Relaxed structures from a DFT study of gaseous AlMe3(AsH3); name: (arsine)trimethylaluminium

They can include metastable forms and fragments. An ion may have rearranged or come apart. Learned potentials proposed many of the starting structures.

The neutral form of AlMe3(AsH3) (1 Al, 1 As, 3 C and 12 H atoms, singlet), relaxed in ωB97X-D3(BJ):
17
pbc="F F F"
Al 0.001 -0.419 0.35
C 1.522 -1.395 -0.435
H 1.719 -2.322 0.133
H 1.341 -1.703 -1.48
H 2.461 -0.814 -0.417
C -1.824 -1.061 -0.027
H -2.599 -0.307 0.196
H -2.057 -1.943 0.597
H -1.959 -1.378 -1.076
C 0.305 0.633 1.99
H 1.26 1.187 1.973
H -0.5 1.362 2.188
H 0.347 -0.033 2.871
As -0.003 1.615 -1.353
H 1.214 2.496 -1.478
H -0.208 1.365 -2.825
H -1.02 2.718 -1.207

The cation of AlMe3(AsH3) (1 Al, 1 As, 3 C and 12 H atoms, charge +1, doublet), relaxed in ωB97X-D3(BJ):
17
pbc="F F F"
Al -0.06 -0.462 -0.139
C 1.643 -1.3 -0.493
H 1.769 -2.215 0.108
H 1.692 -1.6 -1.555
H 2.504 -0.642 -0.295
C -1.923 -0.962 -0.059
H -2.576 -0.16 0.322
H -2.071 -1.85 0.578
H -2.278 -1.226 -1.071
C 0.272 0.287 2.051
H 1.257 0.751 1.932
H -0.609 0.929 2.164
H 0.232 -0.714 2.497
As 0.023 1.844 -1.266
H 1.283 2.646 -1.141
H -0.149 1.815 -2.754
H -1.01 2.858 -0.879

The anion of AlMe3(AsH3) (1 Al, 1 As, 3 C and 12 H atoms, charge -1, doublet), relaxed in ωB97X-D3(BJ):
17
pbc="F F F"
Al -0.279 -0.01 -0.185
C -1.192 -0.369 -1.944
H -1.956 -1.166 -1.862
H -0.477 -0.68 -2.729
H -1.708 0.538 -2.316
C -1.6 0.474 1.247
H -2.135 1.412 1.002
H -2.368 -0.31 1.388
H -1.104 0.626 2.224
C 1.156 1.381 -0.387
H 0.736 2.326 -0.785
H 1.949 1.059 -1.09
H 1.65 1.625 0.572
As 2.012 -1.336 1.957
H 1.883 -2.852 1.844
H 0.474 -1.453 0.294
H 2.96 -1.266 0.77
